Relaxed structures: Li2HgSiSe4

One point defect at a time was put into Li2HgSiSe4: Li vacancy; Hg-on-Si antisite; Se vacancy. The perfect cell has 32 atoms. Its lattice was held, and the atoms relaxed.

Li2HgSiSe4 (I-42m), relaxed in r2SCAN+rVV10:
{"group": "I-42m", "cell": {"a": 5.743, "c": 11.429}, "sites": [["Hg", "2a", 0, 0, 0], ["Li", "4d", 0, 0.5, 0.25], ["Se", "8i", 0.2191, 0.2191, 0.6244], ["Si", "2b", 0, 0, 0.5]]}

A neutral Li vacancy in Li2HgSiSe4 (I-42m), 32-atom cell, spin-polarized, relaxed in r2SCAN:
{"group": "I-4", "cell": {"a": 8.162, "c": 23.059}, "sites": [["Hg", "8g", 0.2403, 0.7534, 0.1223], ["Li", "2b", 0, 0, 0.5], ["Li", "2c", 0, 0.5, 0.25], ["Li", "2d", 0, 0.5, 0.75], ["Li", "4e", 0, 0, 0.2506], ["Li", "4f", 0, 0.5, 0.0009], ["Se", "8g", 0.0288, 0.7486, 0.3148], ["Se", "8g", 0.0295, 0.2505, 0.5639], ["Se", "8g", 0.032, 0.7498, 0.8134], ["Se", "8g", 0.0359, 0.235, 0.061], ["Si", "8g", 0.2491, 0.25, 0.1246]]}

A neutral Li vacancy in Li2HgSiSe4 (I-42m), 32-atom cell, spin-polarized, relaxed in PBEsol:
{"group": "I-4", "cell": {"a": 8.091, "c": 22.979}, "sites": [["Hg", "8g", 0.2398, 0.7532, 0.1218], ["Li", "2b", 0, 0, 0.5], ["Li", "2c", 0, 0.5, 0.25], ["Li", "2d", 0, 0.5, 0.75], ["Li", "4e", 0, 0, 0.2513], ["Li", "4f", 0, 0.5, 0.0027], ["Se", "8g", 0.0275, 0.7476, 0.3153], ["Se", "8g", 0.0277, 0.252, 0.5631], ["Se", "8g", 0.0296, 0.7502, 0.813], ["Se", "8g", 0.0345, 0.2284, 0.0595], ["Si", "8g", 0.2483, 0.2484, 0.1239]]}

A neutral Li vacancy in Li2HgSiSe4 (I-42m), 32-atom cell, spin-polarized, relaxed in r2SCAN+rVV10:
{"group": "I-4", "cell": {"a": 8.122, "c": 22.859}, "sites": [["Hg", "8g", 0.2395, 0.7537, 0.1218], ["Li", "2b", 0, 0, 0.5], ["Li", "2c", 0, 0.5, 0.25], ["Li", "2d", 0, 0.5, 0.75], ["Li", "4e", 0, 0, 0.2511], ["Li", "4f", 0, 0.5, 0.0017], ["Se", "8g", 0.0283, 0.7479, 0.3149], ["Se", "8g", 0.0287, 0.2512, 0.5631], ["Se", "8g", 0.0312, 0.7501, 0.8129], ["Se", "8g", 0.0359, 0.2318, 0.0596], ["Si", "8g", 0.2488, 0.2491, 0.1241]]}

A neutral Hg-on-Si antisite in Li2HgSiSe4 (I-42m), 32-atom cell, relaxed in r2SCAN:
{"group": "I-4m2", "cell": {"a": 8.162, "c": 23.059}, "sites": [["Hg", "2a", 0, 0, 0], ["Hg", "4e", 0, 0, 0.2437], ["Hg", "4f", 0, 0.5, 0.0128], ["Li", "16j", 0.2365, 0.2442, 0.6272], ["Se", "8i", 0, 0.227, 0.5579], ["Se", "8i", 0, 0.2347, 0.0759], ["Se", "8i", 0, 0.2752, 0.3086], ["Se", "8i", 0, 0.2855, 0.813], ["Si", "2b", 0, 0, 0.5], ["Si", "2c", 0, 0.5, 0.25], ["Si", "2d", 0, 0.5, 0.75]]}

A neutral Hg-on-Si antisite in Li2HgSiSe4 (I-42m), 32-atom cell, relaxed in PBEsol:
{"group": "I-4m2", "cell": {"a": 8.091, "c": 22.979}, "sites": [["Hg", "2a", 0, 0, 0], ["Hg", "4e", 0, 0, 0.2438], ["Hg", "4f", 0, 0.5, 0.0138], ["Li", "16j", 0.2351, 0.244, 0.6271], ["Se", "8i", 0, 0.2304, 0.5575], ["Se", "8i", 0, 0.2336, 0.0767], ["Se", "8i", 0, 0.2735, 0.3091], ["Se", "8i", 0, 0.2839, 0.8136], ["Si", "2b", 0, 0, 0.5], ["Si", "2c", 0, 0.5, 0.25], ["Si", "2d", 0, 0.5, 0.75]]}

A neutral Hg-on-Si antisite in Li2HgSiSe4 (I-42m), 32-atom cell, relaxed in r2SCAN+rVV10:
{"group": "I-4m2", "cell": {"a": 8.122, "c": 22.859}, "sites": [["Hg", "2a", 0, 0, 0], ["Hg", "4e", 0, 0, 0.2431], ["Hg", "4f", 0, 0.5, 0.0133], ["Li", "16j", 0.2356, 0.2439, 0.6272], ["Se", "8i", 0, 0.2281, 0.5581], ["Se", "8i", 0, 0.234, 0.0768], ["Se", "8i", 0, 0.2742, 0.3089], ["Se", "8i", 0, 0.2854, 0.8137], ["Si", "2b", 0, 0, 0.5], ["Si", "2c", 0, 0.5, 0.25], ["Si", "2d", 0, 0.5, 0.75]]}

A neutral Se vacancy in Li2HgSiSe4 (I-42m), 32-atom cell, relaxed in r2SCAN:
31
Lattice="5.7714 5.7714 0 -5.7714 5.7714 0 5.7714 0 11.5297" pbc="T T T"
Si 2.871 2.901 0.017
Hg -0.041 5.812 0.018
Si 2.841 8.702 0.015
Se 1.59 1.643 1.432
Se 4.128 4.182 1.432
Se -1.689 4.202 1.45
Se 1.569 7.461 1.45
Li -0.016 2.954 2.879
Li 2.818 5.787 2.879
Li -2.955 5.798 2.953
Li -0.027 8.726 2.953
Se 4.633 6.91 4.201
Se 1.3 4.472 4.391
Se -1.293 7.064 4.352
Si 6.049 5.494 5.475
Si 0.007 5.764 5.698
Hg 3.286 8.257 5.938
Hg 2.922 2.849 6.077
Se 4.568 4.587 7.122
Se 6.956 6.975 7.122
Se 1.222 7.08 7.155
Se 4.463 10.321 7.155
Li 5.724 2.96 8.633
Li 2.883 5.773 8.605
Li 8.583 5.819 8.633
Li 5.77 8.66 8.605
Se 4.103 1.668 10.12
Se 1.591 4.18 10.099
Se 7.366 4.177 10.147
Se 4.119 7.424 10.099
Hg 5.732 0.039 11.504

A neutral Se vacancy in Li2HgSiSe4 (I-42m), 32-atom cell, relaxed in PBEsol:
31
Lattice="5.7213 5.7213 0 -5.7213 5.7213 0 5.7213 0 11.4895" pbc="T T T"
Si 2.846 2.875 0.027
Hg -0.056 5.777 0.039
Si 2.804 8.638 0.021
Se 1.567 1.617 1.451
Se -1.698 4.204 1.467
Se 4.104 4.154 1.451
Se 1.517 7.419 1.467
Li -0.029 2.949 2.846
Li 2.772 5.75 2.846
Li -3.018 5.703 3.026
Li 0.018 8.739 3.026
Se 4.593 6.85 4.155
Se -1.269 6.99 4.294
Se 1.318 4.404 4.366
Si 6.011 5.432 5.415
Si 0.02 5.701 5.672
Hg 3.28 8.162 5.926
Hg 2.926 2.795 5.995
Se 4.546 4.532 7.065
Se 6.91 6.897 7.065
Se 1.225 7.024 7.136
Se 4.418 10.218 7.136
Li 5.674 2.936 8.61
Li 2.874 5.709 8.558
Li 8.506 5.769 8.61
Li 5.734 8.568 8.558
Se 1.561 4.16 10.049
Se 4.071 1.65 10.088
Se 7.283 4.159 10.125
Se 4.087 7.355 10.051
Hg 5.682 0.04 11.48

A neutral Se vacancy in Li2HgSiSe4 (I-42m), 32-atom cell, relaxed in r2SCAN+rVV10:
31
Lattice="5.7431 5.7431 0 -5.7431 5.7431 0 5.7431 0 11.4294" pbc="T T T"
Si 2.862 2.881 0.025
Hg -0.052 5.795 0.044
Si 2.82 8.667 0.021
Se 1.585 1.623 1.439
Se 4.12 4.158 1.439
Se -1.706 4.205 1.464
Se 1.538 7.449 1.464
Li -0.018 2.951 2.831
Li 2.792 5.762 2.831
Li -3.027 5.722 3.017
Li 0.021 8.77 3.017
Se 4.611 6.875 4.13
Se 1.306 4.437 4.34
Se -1.276 7.019 4.272
Si 6.027 5.459 5.39
Si 0.011 5.732 5.639
Hg 3.277 8.209 5.879
Hg 2.928 2.815 5.99
Se 4.56 4.556 7.037
Se 6.931 6.926 7.037
Se 1.22 7.049 7.097
Se 4.437 10.266 7.097
Li 2.88 5.738 8.514
Li 5.749 8.606 8.514
Li 5.701 2.948 8.565
Li 8.538 5.785 8.565
Se 4.081 1.662 10.027
Se 1.58 4.163 9.99
Se 4.102 7.384 9.995
Se 7.322 4.164 10.07
Hg 5.705 0.038 11.405
